Computed properties of Ni2AsSe2 (P63/mmc)

The starting structure is a guess, made by putting other elements into a structure that a learned potential had relaxed, and scaling its cell.

How was it computed?
VASP relaxed the cell in r2SCAN+D3(BJ), with PBE PAW potentials (Ni, As, Se), a 450 eV cutoff, Gaussian smearing of 0.1 eV. A copy was also relaxed with rev-vdW-DF2 (VASP).

Computing times, on virtual CPUs of a shared Intel Xeon server
Method | k-points | One run
r2SCAN+D3(BJ) (VASP) | 10×10×2 | not given
r2SCAN+D3(BJ) (GPAW) | 10×10×2 | 35 min on 8 CPUs
rev-vdW-DF2 (VASP) | 10×10×2 | not given
r2SCAN (VASP) | 10×10×2 | not given
SCAN+rVV10 (VASP) | 10×10×2 | not given
PBEsol+DMFT (w2dynamics) | 10×10×2 | not given
One run is the wall time to compute the 10-atom cell from scratch, at fixed geometry with those k-points, plus any analysis of its bands, orbitals and charges, which differs between methods. DMFT's k-points and times are for primitive cells, which can have fewer atoms, and one run covers its bands and all the iterations of its loop.

The properties listed below are for a state with no moment on Ni. The density of states is a broadened average over interpolated bands, and can be 20% or more from the value at the Fermi level itself. The k-mesh alone can make changes of about 3% in the density of states, so its trend here is hardly resolved.

Where are the atoms?
data_Ni2AsSe2
_symmetry_space_group_name_H-M 'P63/mmc'
_symmetry_Int_Tables_number 194
_cell_length_a 3.591
_cell_length_b 3.591
_cell_length_c 14.74
_cell_angle_alpha 90
_cell_angle_beta 90
_cell_angle_gamma 120
loop_
_atom_site_label
_atom_site_fract_x
_atom_site_fract_y
_atom_site_fract_z
Ni1 0 0 0.1645
As1 0.3333 0.6667 0.25
Se1 0.6667 0.3333 0.0881

What does the calculation predict?
Property | r2SCAN+D3(BJ) | rev-vdW-DF2
Formation energy (eV/atom) | −0.352 | −0.315
Volume per atom (Å³) | 16.46 | 16.69
Density of states at E_F (states/eV per atom) | 0.45 | 0.55

It has no band gap in r2SCAN+D3(BJ), and the states at the Fermi level are mainly Ni d and Se p. Dynamical mean-field theory (PBEsol+DMFT in w2dynamics; U = 8.5 eV and J = 0.93 eV on Ni d; a static U of 2 eV on As p and 3 eV on Se p) describes the paramagnet at 600 K. Such results depend on U and J, and some true Mott insulators stay metals. The paramagnet is a Fermi liquid. It has a mass enhancement of 1.2 and no large unscreened d moment.